Relaxed structures: Al0.4375Ga0.5625N/GaN on GaN(0001)

Each layer is strained to the substrate's lattice, and an alloy is one quasirandom cell.

A superlattice of the two layers (Al11Ga37N48), relaxed in r2SCAN:
96
Lattice="6.364 0 0 -3.182 5.5114 0 0 0 30.7474" pbc="T T T"
N 0.035 1.855 0.666
N 3.145 1.857 0.655
N -1.594 4.594 0.68
N 1.592 4.552 0.664
Al 1.594 0.918 1.245
Al -0.002 3.675 1.236
Al 3.182 3.671 1.243
Ga 4.767 0.919 1.252
N 1.63 0.937 3.141
N 3.181 3.631 3.137
N 0 3.677 3.123
N 4.735 0.936 3.203
Ga 0.008 1.84 3.77
Al 3.175 1.843 3.779
Ga -1.594 4.592 3.768
Ga 1.594 4.583 3.783
N 0.004 1.841 5.713
N 3.176 1.88 5.684
N -1.626 4.574 5.722
N 1.623 4.57 5.741
Ga 1.594 0.918 6.337
Ga 4.768 0.924 6.327
Ga -0.006 3.676 6.346
Al 3.185 3.671 6.324
N 3.224 3.695 8.218
N 1.559 0.898 8.295
N 4.808 0.942 8.281
N -0.036 3.656 8.305
Al 0.006 1.839 8.877
Ga 3.181 1.847 8.872
Al -1.595 4.592 8.877
Ga 1.601 4.588 8.87
N 0.038 1.856 10.77
N 3.149 1.862 10.816
N -1.595 4.594 10.783
N 1.599 4.553 10.821
Al 1.59 0.917 11.375
Ga 4.779 0.924 11.392
Al -0.004 3.673 11.364
Al 3.19 3.676 11.392
N 1.627 0.937 13.272
N 4.741 0.94 13.337
N 3.187 3.635 13.282
N -0.002 3.674 13.251
Ga 0.009 1.841 13.913
Al 3.176 1.841 13.907
Ga -1.589 4.594 13.907
Ga 1.591 4.585 13.91
N 3.178 1.838 15.805
N 0.003 1.839 15.863
N -1.59 4.593 15.859
N 1.59 4.589 15.861
Ga 1.597 0.922 16.485
Ga 4.766 0.922 16.477
Ga 0 3.675 16.496
Ga 3.182 3.667 16.483
N 1.593 0.919 18.443
N 4.77 0.92 18.438
N -0.001 3.674 18.449
N 3.182 3.671 18.441
Ga -0.001 1.835 19.077
Ga 3.182 1.837 19.084
Ga -1.593 4.593 19.079
Ga 1.592 4.594 19.077
N -0.001 1.836 21.035
N 3.182 1.837 21.039
N -1.592 4.593 21.036
N 1.591 4.593 21.034
Ga 1.59 0.918 21.672
Ga 4.773 0.918 21.672
Ga 0 3.674 21.669
Ga 3.181 3.674 21.672
N 1.59 0.918 23.63
N 4.773 0.918 23.63
N 0 3.673 23.628
N 3.181 3.674 23.63
Ga -0.001 1.837 24.266
Ga 3.182 1.836 24.266
Ga -1.591 4.592 24.264
Ga 1.59 4.592 24.266
N -0.001 1.837 26.224
N 3.182 1.836 26.224
N -1.591 4.592 26.22
N 1.59 4.592 26.224
Ga 1.59 0.916 26.855
Ga 4.773 0.918 26.86
Ga -0.002 3.674 26.858
Ga 3.183 3.675 26.855
N 1.59 0.916 28.811
N 4.773 0.918 28.821
N -0.002 3.675 28.815
N 3.183 3.675 28.811
Ga 3.178 1.838 29.447
Ga 0.002 1.837 29.452
Ga -1.593 4.593 29.457
Ga 1.591 4.59 29.452
